Relaxed structures: Ima2 Sr2In2O5(100) on Fm-3m GeTe(100)

1 cell of Sr2In2O5(100) on 2 of GeTe(100), with [010] along [001]; the film is strained by +2.1% and −1.9% in the plane and +0.2% along its normal. The learned potential PET-MAD placed the film on the substrate, for up to three pairs of terminations. DFT then relaxed up to 6 Å on each side of the interface, with the rest of the substrate held and the rest of the film rigid, and the same atoms of each slab alone.

The interface (16 Ge, 12 In, 30 O, 12 Sr and 16 Te atoms), relaxed in r2SCAN+rVV10:
86
Lattice="4.2036 4.2036 0 -4.2036 4.2036 0 0 0 60.48" pbc="T T F"
Te 0.001 4.084 6.752
Te 0.001 8.287 6.752
Ge -2.101 2.269 6.924
Ge 2.103 2.268 6.924
Ge -0.004 0.091 9.587
Ge -0.004 4.295 9.587
Te -2.101 6.205 9.706
Te 2.103 6.205 9.706
Te 0 0 12.729
Ge -2.102 2.102 12.729
Ge 2.102 2.102 12.729
Te 0 4.204 12.729
Ge 0 0 15.701
Te -2.102 2.102 15.701
Te 2.102 2.102 15.701
Ge 0 4.204 15.701
Te 0 0 18.674
Ge -2.102 2.102 18.674
Ge 2.102 2.102 18.674
Te 0 4.204 18.674
Ge 0 0 21.646
Te -2.102 2.102 21.646
Te 2.102 2.102 21.646
Ge 0 4.204 21.646
Ge -1.922 2.074 24.444
Te -0.036 4.188 24.574
Te 4.171 4.206 24.599
Ge -1.88 6.351 24.61
Te 1.804 1.826 27.509
Ge -0.054 3.826 27.631
Te 1.537 6.089 28.067
In -0.691 7.118 29.44
Ge -0.491 2.357 29.773
O -0.407 0.612 30.26
O -0.859 6.306 31.325
O -0.706 3.062 31.393
Sr 1.263 4.799 31.809
Sr -2.704 4.694 31.878
O 3.302 4.668 33.326
O 1.363 6.873 33.343
In -0.722 2.556 33.611
In -0.741 6.773 33.554
O 1.363 2.347 33.721
O -0.55 4.668 33.834
Sr -2.822 4.469 35.3
Sr 1.552 4.648 35.284
O -1.243 2.412 35.756
O -0.596 7.274 35.757
In -0.298 2.627 37.535
O 0.446 4.607 37.533
O -2.785 5.59 37.535
In -0.8 6.321 37.534
O -1.246 2.415 39.313
O -0.594 7.273 39.311
Sr -2.86 4.512 39.807
Sr 1.526 4.674 39.804
O 1.363 2.522 41.246
O -0.687 4.672 41.243
In -0.73 2.56 41.507
In -0.73 6.763 41.508
O 3.515 4.672 41.772
O 1.363 6.726 41.768
Sr 1.345 4.511 43.209
Sr -2.678 4.674 43.211
O -0.596 3.07 43.703
O -1.243 6.615 43.702
In -0.8 2.117 45.48
O -3.758 4.607 45.479
O 1.419 5.59 45.481
In -0.298 6.83 45.481
O -0.594 3.07 47.257
O -1.246 6.618 47.258
Sr -2.678 4.674 47.75
Sr 1.344 4.512 47.753
O 1.363 6.75 49.094
O 3.462 4.666 49.159
In -0.701 6.775 49.381
In -0.701 2.565 49.513
O 1.417 2.52 49.708
O -0.616 4.711 49.71
Sr 1.599 4.734 51.072
Sr -2.694 4.447 51.342
O -1.27 2.439 51.53
O -0.546 7.335 51.704
In -0.982 6.489 53.432
O -2.254 5.102 53.739

The strained slab of Ima2 Sr2In2O5(100) alone (12 In, 30 O and 12 Sr atoms), relaxed in r2SCAN+rVV10:
54
Lattice="4.2036 4.2036 0 -4.2036 4.2036 0 0 0 38.4" pbc="T T F"
O 3.109 4.626 7.347
In 2.231 2.888 7.416
O 0.435 2.873 8.374
O -1.02 5.94 8.785
Sr -3.385 4.749 8.941
Sr 1.183 5.09 9.09
O -2.831 2.889 10.54
O 3.187 4.697 10.605
In -0.855 6.721 10.889
In -0.72 2.643 10.957
O 1.304 2.297 11.303
O -0.417 4.696 11.28
Sr -2.833 4.443 12.602
Sr 1.592 4.605 12.649
O -1.25 2.404 13.081
O -0.604 7.266 13.082
In -0.306 2.619 14.86
O 0.439 4.599 14.857
O -2.792 5.582 14.859
In -0.807 6.312 14.859
O -1.253 2.407 16.637
O -0.601 7.265 16.635
Sr -2.867 4.503 17.132
Sr 1.519 4.666 17.128
O 1.356 2.514 18.571
O -0.694 4.664 18.567
In -0.737 2.552 18.831
In -0.737 6.755 18.832
O 3.508 4.664 19.096
O 1.356 6.718 19.093
Sr 1.338 4.503 20.533
Sr -2.685 4.666 20.535
O -0.604 3.062 21.027
O -1.25 6.607 21.026
In -0.807 2.109 22.805
O -3.765 4.599 22.803
O 1.411 5.582 22.805
In -0.306 6.822 22.805
O -0.601 3.062 24.581
O -1.253 6.61 24.583
Sr 1.337 4.503 25.078
Sr -2.685 4.666 25.074
O 1.356 6.742 26.418
O 3.455 4.658 26.483
In -0.708 6.767 26.705
In -0.709 2.557 26.838
O 1.41 2.512 27.032
O -0.624 4.703 27.035
Sr 1.592 4.726 28.397
Sr -2.701 4.439 28.666
O -1.277 2.431 28.854
O -0.553 7.327 29.029
In -0.99 6.481 30.756
O -2.261 5.094 31.064
